Relaxed surfaces of RuRh6Te8 (P-3m1)

Miller indices refer to the conventional cell with roughly a = 7.9 Å, c = 5.5 Å. A slab's termination, or an adsorbate's site, needn't be the most stable one. Unless it was free, the lattice is the bulk crystal's, which may come from another functional.

A (10-10) slab (12 Rh, 2 Ru and 16 Te atoms), relaxed in RPBE with the first 15 atoms held:
30
Lattice="5.7401 0 0 0 8.1211 0 0 0 27.3183" pbc="T T F"
Te 1.485 0 10.713
Te 1.432 4.061 10.722
Rh 0 2.03 11.894
Rh 2.87 2.03 11.894
Rh 0 6.091 11.894
Rh 2.87 6.091 11.894
Te 4.309 0 13.066
Te 4.255 4.061 13.075
Te 1.485 2.038 14.243
Te 1.485 6.083 14.243
Rh 0 0 15.411
Rh 2.87 0 15.411
Ru 2.87 4.061 15.411
Te 4.255 2.038 16.579
Te 4.255 6.083 16.579
Te 1.666 2.118 7.289
Te 1.666 6.003 7.289
Ru 2.72 0 8.511
Rh 0.11 4.061 8.468
Rh 2.956 4.061 8.581
Te 4.362 1.991 9.494
Te 4.362 6.13 9.494
Te 1.484 0 17.814
Te 1.586 4.061 17.815
Rh 0.036 2.082 18.726
Rh 0.036 6.039 18.726
Rh 2.968 2.007 18.875
Rh 2.968 6.114 18.875
Te 4.514 0 20.037
Te 4.381 4.061 20.043

A (10-10) slab with H added as an adsorbate (1 H, 12 Rh, 2 Ru and 16 Te atoms), relaxed in RPBE with the first 22 atoms held:
31
Lattice="5.7401 0 0 0 8.1211 0 0 0 27.3183" pbc="T T F"
Te 1.666 2.118 6.039
Te 1.666 6.003 6.039
Rh 0.11 4.061 7.218
Ru 2.72 0 7.261
Rh 2.956 4.061 7.331
Te 4.362 1.991 8.244
Te 4.362 6.13 8.244
Te 1.485 0 9.463
Te 1.432 4.061 9.472
Rh 0 2.03 10.644
Rh 2.87 2.03 10.644
Rh 0 6.091 10.644
Rh 2.87 6.091 10.644
Te 4.309 0 11.816
Te 4.255 4.061 11.825
Te 1.485 2.038 12.993
Te 1.485 6.083 12.993
Rh 0 0 14.161
Rh 2.87 0 14.161
Ru 2.87 4.061 14.161
Te 4.255 2.038 15.329
Te 4.255 6.083 15.329
Te 1.459 0.002 16.541
Te 1.576 4.04 16.538
Rh 0.009 2.093 17.483
Rh 2.953 1.995 17.614
Rh 0.039 6.033 17.589
Rh 2.905 6.079 17.715
H 1.41 6.026 18.703
Te 4.468 0.024 18.828
Te 4.328 4.026 18.845

A (10-10) slab with H added as an adsorbate (1 H, 12 Rh, 2 Ru and 16 Te atoms), relaxed in RPBE with the first 23 atoms held:
31
Lattice="5.7401 0 0 0 8.1211 0 0 0 27.3183" pbc="T T F"
Te 4.514 0 6.032
Te 4.381 4.061 6.026
Rh 2.968 2.007 7.193
Rh 2.968 6.114 7.193
Rh 0.036 2.082 7.343
Rh 0.036 6.039 7.343
Te 1.484 0 8.254
Te 1.586 4.061 8.254
Te 4.255 2.038 9.49
Te 4.255 6.083 9.49
Rh 0 0 10.658
Rh 2.87 0 10.658
Ru 2.87 4.061 10.658
Te 1.485 2.038 11.825
Te 1.485 6.083 11.825
Te 4.309 0 13.002
Te 4.255 4.061 12.993
Rh 0 2.03 14.174
Rh 2.87 2.03 14.174
Rh 0 6.091 14.174
Rh 2.87 6.091 14.174
Te 1.432 4.061 15.346
Te 1.485 0 15.355
Te 4.328 1.977 16.551
Te 4.327 6.144 16.55
Ru 2.666 0.002 17.59
Rh 2.983 4.061 17.626
Rh 0.101 4.061 17.684
H 4.372 4.06 18.7
Te 1.637 2.097 18.831
Te 1.638 6.025 18.83

A (10-10) slab with H added as an adsorbate (1 H, 12 Rh, 2 Ru and 16 Te atoms), relaxed in RPBE with the first 23 atoms held:
31
Lattice="5.7401 0 0 0 8.1211 0 0 0 27.3183" pbc="T T F"
Te 4.514 0 6.032
Te 4.381 4.061 6.026
Rh 2.968 2.007 7.193
Rh 2.968 6.114 7.193
Rh 0.036 2.082 7.343
Rh 0.036 6.039 7.343
Te 1.484 0 8.254
Te 1.586 4.061 8.254
Te 4.255 2.038 9.49
Te 4.255 6.083 9.49
Rh 0 0 10.658
Rh 2.87 0 10.658
Ru 2.87 4.061 10.658
Te 1.485 2.038 11.825
Te 1.485 6.083 11.825
Te 4.309 0 13.002
Te 4.255 4.061 12.993
Rh 0 2.03 14.174
Rh 2.87 2.03 14.174
Rh 0 6.091 14.174
Rh 2.87 6.091 14.174
Te 1.432 4.061 15.346
Te 1.485 0 15.355
Te 4.316 1.986 16.57
Te 4.314 6.135 16.569
Rh 2.915 4.06 17.499
Rh 0.077 4.062 17.568
Ru 2.71 0 17.738
Te 1.636 2.15 18.842
Te 1.634 5.972 18.84
H 3.786 0 18.95
